Relaxed point defects in InSc3O10Ba6Se4Cu4 (Amm2)

Each is one defect in a periodic cell, named by the atoms that it adds and removes. Nearby atoms may have rearranged, and its site needn't be the most stable one. Unless it was free, the lattice is the bulk crystal's, which may come from another functional.

Ba in place of one Se atom (Ba25Cu16In4O40Sc12Se15, charge +2), loosely relaxed in r2SCAN:
112
Lattice="11.845 0 0 0 11.8451 0 5.9225 -2.9613 13.954" pbc="T T T"
Ba 5.923 2.949 0.01
Ba 2.948 5.923 0.004
Ba 8.892 5.919 0.004
Ba 11.846 8.957 0.035
Ba 2.878 -0.003 0.081
Ba 8.965 0.001 0.081
O 11.844 0.007 0.089
Ba 11.844 2.882 0.062
Sc 8.866 2.986 1.949
Sc 2.986 8.862 1.937
Sc 8.859 8.861 1.942
In 5.921 -0.002 2.014
Sc 2.982 2.987 1.953
In 5.922 5.927 2.029
In 11.844 5.92 2.007
O 1.562 1.561 2.146
O 10.285 1.56 2.146
O 1.563 10.285 2.131
O 10.283 10.285 2.132
O 4.433 1.51 2.249
O 7.413 1.509 2.243
O 1.51 7.411 2.238
O 10.334 7.41 2.243
O 1.507 4.434 2.259
O 4.432 4.433 2.274
O 7.413 4.431 2.266
O 10.336 4.433 2.259
O 4.428 7.415 2.279
O 7.416 7.414 2.28
O 4.429 10.338 2.255
O 7.415 10.34 2.254
In 11.847 0 2.422
Ba 11.846 8.847 3.85
Ba 2.993 0.001 3.866
Ba 8.855 0.004 3.865
Ba 5.926 2.984 3.942
Ba 11.845 2.992 3.867
Ba 2.983 5.925 3.947
Ba 8.861 5.922 3.947
Ba 5.923 8.863 3.943
Se 3.002 2.998 5.38
Se 8.84 3 5.379
Se 2.993 8.854 5.383
Se 8.857 8.862 5.387
Se 5.923 0.004 5.542
Se 11.841 5.929 5.56
Se 5.923 5.927 5.668
Ba 11.849 -0.03 6.425
Cu 4.56 1.543 6.942
Cu 13.414 4.557 6.908
Cu 10.29 7.303 6.942
Cu 7.3 10.308 6.926
Cu 7.293 1.526 6.972
Cu 4.385 4.359 6.982
Cu 7.47 4.353 6.977
Cu 10.292 4.549 6.955
Cu 13.386 7.301 6.97
Cu 4.373 7.498 6.973
Cu 7.476 7.492 6.991
Cu 4.558 10.312 6.954
Cu 9.793 2.039 7.248
Cu 13.902 2.035 7.253
Cu 9.786 9.778 7.301
Cu 13.91 9.786 7.292
Se 11.849 2.914 8.23
Se 8.922 -0.003 8.263
Se 14.776 -0.004 8.265
Se 11.848 8.921 8.281
Se 5.925 2.976 8.39
Se 8.852 5.924 8.38
Se 14.838 5.925 8.376
Se 5.93 8.873 8.382
Ba 5.926 -0.02 10.038
Ba 5.921 5.937 10.017
Ba 11.846 5.914 9.978
Ba 11.844 0.003 10.112
Ba 8.859 2.983 10.076
Ba 14.828 2.985 10.075
Ba 8.832 8.859 10.135
Ba 14.858 8.854 10.133
O 16.277 1.471 11.646
O 10.371 4.441 11.642
O 13.316 4.439 11.645
O 10.372 7.385 11.646
O 7.398 -1.478 11.744
O 10.361 -1.476 11.668
O 13.327 -1.477 11.667
O 16.291 -1.479 11.741
O 7.411 1.472 11.652
O 10.359 1.483 11.662
O 13.327 1.483 11.667
O 7.406 4.44 11.67
O 16.28 4.441 11.672
O 13.316 7.385 11.651
O 7.396 7.395 11.755
O 16.292 7.394 11.756
Sc 8.88 0.003 11.984
Sc 14.807 0.002 11.981
Sc 5.919 2.952 11.962
Sc 11.841 2.964 11.964
Sc 8.89 5.912 11.965
Sc 14.795 5.911 11.968
Sc 11.842 8.872 11.973
Sc 5.922 8.883 12.102
O 8.937 0.061 13.933
O 14.758 0.06 13.93
O 5.918 2.941 13.89
O 11.841 2.971 13.897
O 8.955 5.861 13.918
Ba 11.841 5.932 13.925
O 14.735 5.858 13.922
O 11.841 8.875 13.898

Ba in place of one Se atom (Ba25Cu16In4O40Sc12Se15, charge +4), loosely relaxed in r2SCAN:
112
Lattice="11.845 0 0 0 11.8451 0 5.9225 -2.9613 13.954" pbc="T T T"
Ba 0.019 2.962 0.006
O 2.964 2.976 0.006
Ba 5.908 2.963 0.003
O 8.886 8.908 0.024
Ba 8.884 11.822 0.043
Ba 8.882 5.944 0.066
In 5.936 0.004 2.018
In 11.835 0.002 2.02
Sc 2.964 2.973 1.967
Sc 8.886 2.953 1.979
In 5.918 5.92 2.043
In 11.849 5.919 2.042
Sc 2.963 8.872 1.953
Sc 8.886 8.893 1.993
O 1.5 1.51 2.272
O 4.429 1.511 2.272
O 7.435 1.499 2.318
O 10.335 1.498 2.316
O 1.511 4.418 2.305
O 4.413 4.418 2.309
O 7.433 4.416 2.272
O 10.333 4.417 2.277
O 1.513 7.422 2.29
O 4.411 7.422 2.292
O 7.433 7.422 2.269
O 10.336 7.421 2.269
O 1.501 10.34 2.258
O 4.425 10.341 2.253
O 7.434 10.355 2.308
O 10.336 10.355 2.313
Ba 2.967 -0.002 3.848
Ba 5.95 2.984 3.913
Ba 11.824 2.983 3.908
Ba 5.943 8.863 3.897
Ba 11.826 8.859 3.896
Ba 8.885 0.003 4.026
Ba 2.961 5.922 4.008
Ba 8.882 5.924 4.007
Se 8.888 2.988 5.593
Se 5.94 5.925 5.589
Se 11.819 5.92 5.584
Se 8.879 8.864 5.574
Se 5.85 -0.005 5.749
Se 11.922 -0.002 5.744
Se 2.967 2.885 5.741
Se 2.963 8.952 5.744
Cu 5.006 2.032 6.734
Cu 12.776 2.03 6.74
Cu 5.002 9.801 6.743
Cu 12.769 9.808 6.73
Cu 10.251 1.584 7.047
Cu 7.364 4.414 7.006
Cu 10.415 4.391 7.043
Cu 13.219 4.541 7.033
Cu 4.524 7.286 7.05
Cu 7.366 7.44 7.021
Cu 10.388 7.441 6.991
Cu 7.522 1.611 7.073
Cu 4.557 4.543 7.075
Cu 13.205 7.289 7.063
Cu 7.514 10.242 7.063
Cu 10.242 10.243 7.062
Ba 14.811 -0.002 7.582
Se 8.881 -0.004 8.386
Se 8.886 5.922 8.355
Se 14.796 5.91 8.386
Se 5.962 2.999 8.582
Se 11.813 2.99 8.584
Se 5.962 8.83 8.583
Se 11.802 8.839 8.571
Ba 5.939 5.917 10.048
Ba 11.827 5.914 10.047
Ba 8.879 8.86 10.049
Ba 6.042 -0.003 10.055
Ba 11.73 -0.001 10.059
Ba 8.884 2.977 10.051
Ba 14.806 3.077 10.083
Ba 14.807 8.758 10.057
O 13.349 -1.462 11.545
O 16.267 -1.462 11.55
O 13.343 1.454 11.577
O 16.269 1.451 11.57
O 7.406 -1.476 11.716
O 10.36 -1.476 11.713
O 7.403 1.466 11.71
O 10.361 1.467 11.708
O 7.396 4.434 11.732
O 10.368 4.435 11.732
O 13.331 4.445 11.731
O 16.279 4.444 11.729
O 7.399 7.403 11.741
O 10.368 7.404 11.739
O 13.334 7.394 11.707
O 16.278 7.393 11.708
Sc 8.883 0.001 11.997
Sc 14.805 -0.007 11.992
Sc 5.909 2.945 11.977
Sc 11.853 2.946 11.978
Sc 8.882 5.912 11.987
Sc 14.805 5.921 12.013
Sc 5.904 8.889 11.962
Sc 11.863 8.892 11.96
O 11.911 -2.907 13.899
O 17.705 -2.913 13.902
O 11.867 2.912 13.918
O 17.74 2.909 13.917
Ba 8.883 2.966 13.948
Ba 5.927 5.915 13.922
Ba 11.842 5.915 13.919
Ba 8.885 8.873 13.899
O 14.809 -0.029 13.951
O 8.884 5.903 13.951

Ba in place of one Se atom (Ba25Cu16In4O40Sc12Se15, charge -2), relaxed in r2SCAN:
112
Lattice="11.845 0 0 0 11.8451 0 5.9225 -2.9613 13.954" pbc="T T T"
Ba 2.862 -0.002 0.116
Ba 8.979 0 0.121
O 11.839 0.009 0.081
Ba 11.843 2.867 0.115
Ba 11.844 8.98 0.113
In 5.921 0.004 2.029
Sc 2.98 2.987 1.956
Sc 8.859 2.99 1.96
In 5.919 5.929 2.021
In 11.843 5.922 2.031
Sc 2.984 8.866 1.959
Sc 8.857 8.868 1.959
O 1.567 1.572 2.127
O 10.274 1.573 2.136
O 1.567 10.28 2.112
O 10.274 10.282 2.119
O 1.497 7.424 2.249
O 4.423 10.349 2.249
O 4.422 1.504 2.26
O 7.417 1.508 2.253
O 1.501 4.427 2.256
O 4.43 4.436 2.257
O 7.409 4.438 2.25
O 10.339 4.43 2.257
O 4.43 7.416 2.261
O 7.411 7.417 2.261
O 10.345 7.426 2.257
O 7.42 10.35 2.254
In 11.844 0.002 2.478
Ba 2.954 0.013 3.996
Ba 8.892 0.023 4.009
Ba 5.915 2.967 3.96
Ba 11.835 2.954 4.018
Ba 2.952 5.921 3.955
Ba 8.884 5.93 3.957
Ba 5.925 8.898 3.953
Ba 11.844 8.889 3.986
Se 3.101 8.745 5.438
Se 3.113 3.121 5.506
Se 8.698 3.14 5.48
Se 5.917 5.949 5.465
Se 8.752 8.758 5.485
Se 5.918 0.002 5.604
Se 11.839 5.929 5.611
Ba 11.866 -0.06 6.288
Cu 7.35 1.536 7.007
Cu 4.511 1.556 7.015
Cu 9.953 1.862 6.97
Cu 13.767 1.867 7.039
Cu 4.572 4.549 6.966
Cu 10.271 4.477 6.992
Cu 13.397 4.508 6.996
Cu 7.289 4.557 6.992
Cu 4.525 7.327 6.993
Cu 7.328 7.31 6.965
Cu 10.274 7.332 6.993
Cu 13.426 7.334 6.989
Cu 4.509 10.266 6.997
Cu 7.337 10.291 6.998
Cu 9.928 9.914 7.116
Cu 13.793 9.905 7.091
Se 8.882 -0.013 8.299
Se 14.828 -0.019 8.3
Se 11.85 2.948 8.269
Se 11.857 8.868 8.297
Se 5.93 3.003 8.415
Se 8.834 5.923 8.414
Se 14.865 5.92 8.408
Se 5.931 8.833 8.408
Ba 11.847 5.918 9.937
Ba 5.925 -0.019 10.002
Ba 11.847 -0.006 9.988
Ba 8.89 2.951 9.969
Ba 14.808 2.959 9.978
Ba 14.825 8.879 10.046
Ba 5.923 5.933 10.056
Ba 8.865 8.879 10.05
O 10.374 -1.466 11.65
O 10.371 1.472 11.643
O 13.322 1.475 11.644
O 10.367 4.44 11.65
O 13.317 -1.466 11.653
O 16.288 -1.481 11.745
O 7.415 1.481 11.663
O 16.277 1.481 11.661
O 7.42 4.428 11.671
O 13.324 4.441 11.655
O 16.271 4.432 11.676
O 10.372 7.381 11.666
O 13.316 7.383 11.665
O 7.4 -1.483 11.751
O 7.402 7.398 11.76
O 16.283 7.401 11.757
Sc 11.845 2.965 11.929
Sc 8.877 -0.002 11.961
Sc 14.812 -0.002 11.963
Sc 5.922 2.953 11.961
Sc 8.886 5.914 11.965
Sc 14.799 5.917 11.968
Sc 11.843 8.873 11.958
Sc 5.92 8.884 12.093
Ba 11.844 -0.01 13.922
O 8.95 0.065 13.924
O 14.744 0.065 13.925
O 5.919 2.954 13.9
Ba 8.87 2.964 13.912
O 11.842 2.965 13.877
Ba 14.816 2.965 13.917
O 8.955 5.852 13.927
Ba 11.84 5.934 13.904
O 14.734 5.856 13.929
O 11.843 8.893 13.896

Ba in place of one Se atom (Ba25Cu16In4O40Sc12Se15, charge -4), loosely relaxed in r2SCAN:
112
Lattice="11.845 0 0 0 11.8451 0 5.9225 -2.9613 13.954" pbc="T T T"
Ba 2.869 5.924 0.047
O 11.841 5.879 0.02
Ba 2.835 -0.011 0.112
Ba 9.011 -0.008 0.12
O 11.836 0.033 0.068
Ba 8.974 5.929 0.05
Ba 11.843 2.933 0.178
Ba 11.845 8.91 0.152
Sc 3.012 2.934 1.93
Sc 8.822 2.94 1.934
O 1.608 7.498 1.946
O 10.227 7.498 1.949
Sc 3.023 8.903 1.908
Sc 8.818 8.91 1.913
In 5.924 -0.003 2.008
O 1.609 4.343 1.985
O 10.229 4.345 1.993
In 5.917 5.927 2.02
O 1.579 10.302 2.12
O 10.264 10.303 2.138
O 1.573 1.541 2.158
O 10.26 1.544 2.182
O 4.447 1.474 2.308
O 7.391 1.48 2.308
O 4.445 4.422 2.261
O 7.392 4.425 2.257
In 11.842 5.919 2.277
O 4.441 7.419 2.272
O 7.396 7.422 2.278
O 4.448 10.369 2.298
O 7.403 10.374 2.322
In 11.845 -0.004 2.553
Ba 11.819 3.085 3.95
Ba 2.847 5.92 3.856
Ba 8.981 5.93 3.863
Ba 11.835 8.747 3.904
Ba 2.964 -0.007 3.985
Ba 8.891 0.016 4.019
Ba 5.911 2.97 3.96
Ba 5.921 8.883 3.957
Se 3.046 3.076 5.424
Se 8.726 3.131 5.442
Se 3.047 8.757 5.362
Se 8.783 8.768 5.436
Se 5.884 5.934 5.521
Se 5.913 -0.001 5.663
Se 11.849 5.932 6.079
Ba 11.888 -0.021 6.264
Cu 4.471 4.468 6.938
Cu 7.375 7.326 6.906
Cu 4.515 1.65 7.04
Cu 7.335 1.62 7.012
Cu 9.953 1.951 7.045
Cu 7.337 4.554 6.985
Cu 4.444 7.379 6.979
Cu 4.515 10.172 7
Cu 7.35 10.24 7.032
Cu 13.805 1.952 7.149
Cu 10.067 4.513 7.054
Cu 13.622 4.503 7.065
Cu 10.073 7.361 7.076
Cu 13.63 7.367 7.067
Cu 9.923 9.886 7.131
Cu 13.817 9.865 7.13
Se 8.903 0.018 8.219
Se 14.83 -0.017 8.229
Se 11.842 2.89 8.279
Se 11.859 8.953 8.292
Se 5.937 3.035 8.446
Se 5.947 8.801 8.421
Se 8.742 5.925 8.545
Se 14.96 5.911 8.535
Ba 11.845 5.913 9.828
Ba 5.927 -0.009 10.011
Ba 11.852 0.002 9.988
Ba 8.884 2.939 10.033
Ba 8.862 8.891 10.046
Ba 14.833 8.889 10.044
Ba 14.822 2.95 10.054
Ba 5.924 5.921 10.122
O 10.381 -1.475 11.61
O 13.315 -1.475 11.614
O 10.387 4.45 11.612
O 13.304 4.453 11.621
O 10.393 7.386 11.579
O 13.298 7.386 11.577
O 7.403 -1.48 11.707
O 16.289 -1.478 11.701
O 7.416 1.463 11.703
O 10.375 1.461 11.656
O 13.32 1.464 11.659
O 16.279 1.461 11.703
O 7.424 4.425 11.759
O 16.269 4.431 11.767
O 7.412 7.414 11.766
O 16.276 7.414 11.763
Sc 11.845 2.967 11.928
Sc 8.91 5.929 11.932
Sc 14.778 5.935 11.94
Sc 11.848 8.869 11.915
Sc 8.891 -0.022 11.959
Sc 14.801 -0.022 11.962
Sc 5.924 2.942 12.059
Sc 5.92 8.893 12.09
Ba 11.841 5.92 13.832
O 9.049 -0.084 13.894
O 14.649 -0.085 13.898
Ba 11.844 -0.003 13.887
O 11.842 2.977 13.872
O 9.086 5.988 13.874
O 14.602 5.999 13.881
O 11.851 8.874 13.865

Ba in place of one Se atom (Ba25Cu16In4O40Sc12Se15, charge +3, atomic moments summing to 0.4 μB), relaxed in r2SCAN:
112
Lattice="11.845 0 0 0 11.8451 0 5.9225 -2.9613 13.954" pbc="T T T"
Ba 2.943 -0.005 0.023
Ba 8.901 -0.004 0.024
Ba 5.924 2.962 0.03
Ba 2.961 5.923 0.008
Ba 8.882 5.923 0.008
In 5.923 -0.004 2.033
Sc 2.966 2.97 1.966
Sc 8.884 2.97 1.966
In 5.922 5.927 2.032
In 11.845 5.921 2.017
Sc 2.971 8.876 1.956
Sc 8.878 8.876 1.956
In 11.847 -0.002 2.105
O 7.423 4.422 2.246
O 1.506 7.42 2.249
O 1.526 10.325 2.245
O 10.321 10.325 2.247
O 1.523 1.521 2.256
O 4.424 1.505 2.26
O 7.424 1.505 2.254
O 10.325 1.52 2.258
O 1.505 4.423 2.265
O 4.423 4.421 2.251
O 10.342 4.423 2.265
O 4.42 7.423 2.257
O 7.425 7.424 2.256
O 10.339 7.42 2.253
O 4.42 10.342 2.265
O 7.426 10.342 2.265
Ba 3.009 -0.002 3.901
Ba 8.837 0.001 3.898
Ba 11.846 3.01 3.901
Ba 8.864 5.923 3.95
Ba 11.848 8.833 3.883
Ba 5.922 8.863 3.95
Ba 5.926 2.983 3.951
Ba 2.981 5.926 3.951
Se 2.996 2.99 5.382
Se 8.853 2.994 5.38
Se 2.985 8.86 5.385
Se 8.86 8.855 5.381
Se 5.924 0.004 5.544
Se 11.841 5.927 5.553
Se 5.924 5.924 5.67
Ba 11.844 -0.011 6.523
Cu 4.556 1.542 6.944
Cu 13.398 4.561 6.916
Cu 10.299 7.299 6.941
Cu 7.297 10.313 6.928
Cu 7.295 1.53 6.965
Cu 4.37 4.354 6.984
Cu 7.485 4.352 6.983
Cu 10.301 4.552 6.957
Cu 13.379 7.298 6.967
Cu 4.354 7.498 6.973
Cu 7.491 7.488 6.984
Cu 4.554 10.319 6.96
Cu 9.785 2.06 7.245
Cu 13.908 2.062 7.26
Cu 9.78 9.771 7.271
Cu 13.907 9.78 7.266
Se 8.942 -0.003 8.246
Se 14.755 0 8.249
Se 11.847 2.905 8.239
Se 11.843 8.94 8.262
Se 5.925 2.971 8.388
Se 8.866 5.924 8.379
Se 14.829 5.92 8.374
Se 5.929 8.873 8.371
Ba 5.923 -0.011 9.996
Ba 5.921 5.925 9.981
Ba 11.845 5.92 9.984
Ba 11.846 -0.005 10.125
Ba 8.862 2.979 10.081
Ba 14.826 2.98 10.081
Ba 8.853 8.858 10.094
Ba 14.834 8.857 10.094
O 7.401 -1.477 11.69
O 10.357 -1.483 11.684
O 13.331 -1.483 11.686
O 16.287 -1.477 11.69
O 7.404 1.465 11.663
O 10.359 1.476 11.682
O 13.329 1.477 11.686
O 16.284 1.465 11.659
O 7.402 4.445 11.683
O 10.368 4.443 11.664
O 13.319 4.442 11.663
O 16.285 4.445 11.683
O 7.399 7.394 11.709
O 10.367 7.393 11.663
O 13.32 7.393 11.667
O 16.288 7.393 11.707
Sc 8.874 -0.002 11.991
Sc 14.813 -0.002 11.99
Sc 5.92 2.952 11.965
Sc 11.842 2.967 11.984
Sc 8.888 5.916 11.974
Sc 14.797 5.915 11.975
Sc 5.92 8.882 12.008
Sc 11.842 8.869 11.987
O 5.921 -2.952 13.948
Ba 5.924 -0.018 13.947
O 8.885 0.009 13.948
O 14.811 0.009 13.948
O 5.921 2.943 13.897
O 11.843 2.972 13.91
Ba 5.923 5.932 13.922
O 8.907 5.911 13.938
Ba 11.845 5.918 13.933
O 14.785 5.911 13.939
O 11.842 8.872 13.913

Ba in place of one Se atom (Ba25Cu16In4O40Sc12Se15, charge +1, atomic moments summing to 0.5 μB), loosely relaxed in r2SCAN:
112
Lattice="11.845 0 0 0 11.8451 0 5.9225 -2.9613 13.954" pbc="T T T"
Ba 5.925 2.951 -0.001
Ba 2.872 -0.002 0.096
Ba 8.97 -0.005 0.093
O 11.845 0.008 0.084
Ba 11.845 2.876 0.078
Ba 11.841 8.964 0.057
Sc 2.981 8.869 1.948
Sc 8.855 8.856 1.944
In 5.919 -0.002 2.018
Sc 2.987 2.99 1.956
Sc 8.871 2.981 1.956
In 5.923 5.927 2.025
In 11.843 5.919 2.012
O 1.568 1.569 2.148
O 10.285 1.559 2.141
O 1.561 10.287 2.129
O 10.276 10.278 2.13
O 1.501 7.417 2.243
O 10.333 7.408 2.248
O 4.435 1.513 2.258
O 7.418 1.502 2.252
O 1.51 4.434 2.263
O 4.435 4.437 2.27
O 7.417 4.43 2.261
O 10.345 4.424 2.269
O 4.427 7.418 2.269
O 7.412 7.412 2.277
O 4.423 10.347 2.264
O 7.413 10.338 2.256
In 11.846 -0.002 2.449
Ba 2.983 0.023 3.903
Ba 8.862 -0.014 3.892
Ba 11.866 2.98 3.906
Ba 11.832 8.856 3.877
Ba 5.934 2.986 3.952
Ba 2.984 5.936 3.953
Ba 8.867 5.915 3.954
Ba 5.916 8.868 3.951
Se 8.835 3.003 5.392
Se 3.06 3.061 5.422
Se 2.994 8.848 5.379
Se 8.819 8.814 5.399
Se 5.922 -0.004 5.557
Se 11.849 5.922 5.568
Se 5.936 5.944 5.656
Ba 11.836 -0.036 6.38
Cu 7.296 1.526 6.975
Cu 4.542 1.561 6.956
Cu 4.438 4.433 6.972
Cu 7.456 4.364 6.977
Cu 10.293 4.544 6.964
Cu 13.437 4.536 6.953
Cu 10.288 7.304 6.954
Cu 13.391 7.302 6.974
Cu 4.372 7.496 6.968
Cu 7.463 7.466 6.977
Cu 4.55 10.308 6.976
Cu 7.318 10.279 6.959
Cu 13.829 1.954 7.139
Cu 9.825 2.014 7.239
Cu 9.85 9.835 7.201
Cu 13.888 9.807 7.265
Se 11.857 2.936 8.231
Se 8.898 -0.017 8.262
Se 14.794 -0.002 8.257
Se 11.841 8.893 8.27
Se 5.928 2.983 8.394
Se 8.843 5.92 8.385
Se 14.849 5.937 8.389
Se 5.921 8.856 8.388
Ba 5.922 -0.018 10.032
Ba 14.819 2.976 10.038
Ba 5.922 5.934 10.029
Ba 11.843 5.916 9.968
Ba 11.846 -0.001 10.075
Ba 8.865 2.979 10.06
Ba 8.845 8.864 10.109
Ba 14.843 8.864 10.123
O 16.271 1.473 11.644
O 10.369 4.441 11.649
O 13.314 4.437 11.636
O 10.371 7.385 11.648
O 7.4 -1.478 11.743
O 10.363 -1.472 11.661
O 13.321 -1.473 11.666
O 16.288 -1.478 11.746
O 7.411 1.474 11.656
O 10.362 1.48 11.652
O 13.325 1.48 11.657
O 7.409 4.437 11.679
O 16.274 4.437 11.67
O 13.312 7.384 11.657
O 7.397 7.397 11.758
O 16.286 7.395 11.762
Sc 8.881 0.003 11.979
Sc 14.804 0.002 11.979
Sc 5.914 2.952 11.96
Sc 11.842 2.963 11.951
Sc 8.888 5.916 11.967
Sc 14.792 5.908 11.965
Sc 11.839 8.874 11.97
Sc 5.921 8.883 12.095
O 8.943 0.064 13.932
O 14.755 0.063 13.932
O 5.913 2.939 13.892
O 11.843 2.968 13.889
Ba 14.814 2.959 13.946
O 8.955 5.865 13.924
Ba 11.84 5.932 13.917
O 14.728 5.852 13.922
O 11.837 8.88 13.898
Ba 8.868 2.967 13.95

Ba in place of one Se atom (Ba25Cu16In4O40Sc12Se15, charge -1, atomic moments summing to 0.4 μB), loosely relaxed in r2SCAN:
112
Lattice="11.845 0 0 0 11.8451 0 5.9225 -2.9613 13.954" pbc="T T T"
Ba 2.867 -0.005 0.117
Ba 8.977 -0.004 0.125
O 11.844 0.011 0.084
Ba 11.843 2.872 0.115
Ba 11.844 8.971 0.102
In 5.922 0.003 2.026
Sc 2.985 2.994 1.956
Sc 8.867 2.983 1.962
In 5.92 5.93 2.023
In 11.842 5.919 2.026
Sc 2.979 8.871 1.953
Sc 8.852 8.862 1.955
O 1.571 1.576 2.142
O 10.28 1.564 2.141
O 1.561 10.283 2.114
O 10.273 10.277 2.13
O 4.429 1.511 2.257
O 7.42 1.503 2.258
O 1.504 4.431 2.27
O 4.431 4.442 2.262
O 7.414 4.435 2.25
O 10.343 4.425 2.271
O 1.495 7.424 2.251
O 4.425 7.42 2.264
O 7.409 7.416 2.27
O 10.337 7.417 2.255
O 7.415 10.345 2.263
O 4.422 10.351 2.257
In 11.847 0.002 2.48
Ba 11.814 8.875 3.946
Ba 2.966 0.038 3.954
Ba 8.883 -0.005 3.975
Ba 5.926 2.973 3.953
Ba 11.854 2.957 3.988
Ba 2.96 5.937 3.958
Ba 8.875 5.921 3.958
Ba 5.911 8.89 3.956
Se 3.038 8.807 5.418
Se 3.122 3.126 5.487
Se 8.739 3.093 5.465
Se 5.905 5.961 5.495
Se 8.735 8.744 5.471
Se 5.916 -0.005 5.59
Se 11.84 5.928 5.599
Ba 11.881 -0.057 6.301
Cu 7.32 1.523 6.994
Cu 4.521 1.567 6.986
Cu 13.786 1.879 7.028
Cu 4.561 4.546 6.966
Cu 7.313 4.543 6.977
Cu 10.266 4.52 6.973
Cu 13.419 4.516 6.973
Cu 7.33 7.314 6.969
Cu 10.263 7.322 6.979
Cu 13.418 7.318 6.978
Cu 4.475 7.399 6.976
Cu 4.524 10.271 6.988
Cu 7.333 10.276 6.986
Cu 9.91 1.918 7.104
Cu 9.936 9.904 7.073
Cu 13.832 9.861 7.226
Se 11.858 2.945 8.235
Se 8.897 -0.022 8.266
Se 14.832 -0.008 8.289
Se 11.843 8.864 8.287
Se 5.933 3.003 8.402
Se 8.832 5.921 8.412
Se 14.864 5.929 8.397
Se 5.925 8.838 8.404
Ba 11.849 5.91 9.94
Ba 5.929 -0.02 10.004
Ba 11.849 -0.004 10.028
Ba 8.883 2.962 9.997
Ba 14.816 2.969 9.99
Ba 5.922 5.936 10.046
Ba 8.856 8.871 10.058
Ba 14.839 8.865 10.084
O 10.368 1.476 11.647
O 16.277 1.476 11.647
O 13.32 4.437 11.641
O 7.403 -1.481 11.741
O 10.369 -1.473 11.658
O 13.323 -1.473 11.662
O 16.292 -1.48 11.747
O 7.415 1.478 11.66
O 13.329 1.479 11.654
O 7.415 4.431 11.678
O 10.37 4.44 11.65
O 16.274 4.432 11.676
O 10.375 7.381 11.652
O 13.314 7.378 11.665
O 7.401 7.397 11.759
O 16.287 7.394 11.769
Sc 11.846 2.961 11.937
Sc 8.88 -0.001 11.966
Sc 14.813 -0.001 11.967
Sc 5.92 2.95 11.962
Sc 8.888 5.914 11.962
Sc 14.797 5.91 11.968
Sc 11.842 8.872 11.962
Sc 5.924 8.884 12.096
Ba 11.849 -0.007 13.93
O 8.946 0.064 13.926
O 14.754 0.062 13.928
O 5.916 2.941 13.898
Ba 8.871 2.969 13.922
O 11.844 2.968 13.881
Ba 14.815 2.961 13.925
O 14.728 5.85 13.927
O 8.957 5.859 13.923
Ba 11.839 5.928 13.906
O 11.841 8.886 13.897

Ba in place of one Se atom (Ba25Cu16In4O40Sc12Se15, charge -3, atomic moments summing to 1.6 μB), relaxed in r2SCAN:
112
Lattice="11.845 0 0 0 11.8451 0 5.9225 -2.9613 13.954" pbc="T T T"
Ba 8.958 5.916 0.048
O 11.828 5.869 0.014
Ba 2.865 5.952 0.041
Ba 9.024 -0.008 0.106
O 11.823 0.052 0.066
Ba 11.84 2.928 0.145
Ba 11.837 8.914 0.106
Ba 2.852 11.827 0.055
Sc 8.803 2.931 1.933
Sc 3.01 2.969 1.898
O 1.559 7.504 1.902
O 10.175 7.484 1.933
Sc 2.974 8.909 1.922
Sc 8.775 8.908 1.904
In 5.945 0.011 2.003
O 10.208 4.337 2
O 1.592 4.359 1.984
In 5.893 5.934 2.027
O 1.554 10.338 1.992
O 1.575 1.572 2.138
O 10.234 10.3 2.149
O 4.475 1.52 2.249
O 10.257 1.543 2.2
In 11.819 5.916 2.244
O 4.444 10.392 2.209
O 4.424 4.442 2.301
O 7.376 4.429 2.276
O 4.413 7.422 2.252
O 7.364 7.426 2.307
O 7.391 1.489 2.371
O 7.381 10.365 2.354
In 11.859 -0.012 2.511
Ba 3.013 0.054 3.838
Ba 11.699 8.703 3.814
Ba 11.781 3.101 3.881
Ba 2.805 5.941 3.866
Ba 8.947 5.929 3.869
Ba 8.903 0.005 4.017
Ba 5.895 3.01 3.979
Ba 5.86 8.882 3.968
Se 2.79 8.932 5.014
Se 2.963 3.028 5.4
Se 8.693 3.153 5.534
Se 8.723 8.736 5.491
Se 5.907 0.014 5.606
Se 5.703 6.014 5.657
Se 11.822 5.914 5.999
Ba 12.212 -0.175 6.292
Cu 10.042 1.824 6.935
Cu 7.389 1.496 6.996
Cu 4.53 1.572 6.999
Cu 4.383 4.339 6.988
Cu 7.261 4.643 6.98
Cu 7.38 7.272 6.983
Cu 7.365 10.3 7.006
Cu 10.193 4.415 7.061
Cu 13.528 4.512 7.076
Cu 13.495 7.284 7.106
Cu 10.168 7.393 7.069
Cu 4.128 7.803 7.089
Cu 9.961 9.943 7.07
Cu 4.692 10.324 7.075
Cu 13.903 2.005 7.292
Cu 14.21 9.601 7.279
Se 8.942 -0.004 8.279
Se 11.867 2.843 8.317
Se 11.872 8.956 8.315
Se 14.872 0.014 8.359
Se 5.959 2.976 8.406
Se 8.821 5.898 8.516
Se 14.946 5.87 8.531
Se 6.027 8.824 8.467
Ba 11.858 5.911 9.887
Ba 5.951 -0.012 10.05
Ba 11.869 -0.009 10.002
Ba 8.878 2.941 10.016
Ba 8.89 8.877 10.049
Ba 14.852 2.959 10.111
Ba 5.934 5.917 10.091
Ba 14.873 8.861 10.114
O 10.398 -1.475 11.618
O 13.331 -1.478 11.601
O 10.388 1.462 11.608
O 10.387 4.436 11.589
O 13.309 4.438 11.633
O 10.401 7.389 11.607
O 13.309 7.38 11.579
O 7.431 -1.486 11.714
O 16.306 -1.476 11.722
O 7.426 1.469 11.683
O 13.324 1.46 11.667
O 16.288 1.456 11.722
O 7.422 4.419 11.726
O 16.279 4.43 11.771
O 7.425 7.41 11.757
O 16.298 7.394 11.778
Sc 8.91 -0.008 11.945
Sc 11.842 2.961 11.945
Sc 8.914 5.917 11.932
Sc 11.869 8.871 11.928
Sc 14.802 -0.024 11.97
Sc 14.773 5.922 11.951
Sc 5.93 2.94 12.058
Sc 5.939 8.892 12.091
O 14.635 -0.098 13.907
O 9.054 -0.03 13.876
Ba 11.841 -0.004 13.899
O 11.825 2.96 13.885
O 9.071 5.947 13.865
Ba 11.807 5.928 13.878
O 14.578 6.001 13.884
O 11.909 8.898 13.869
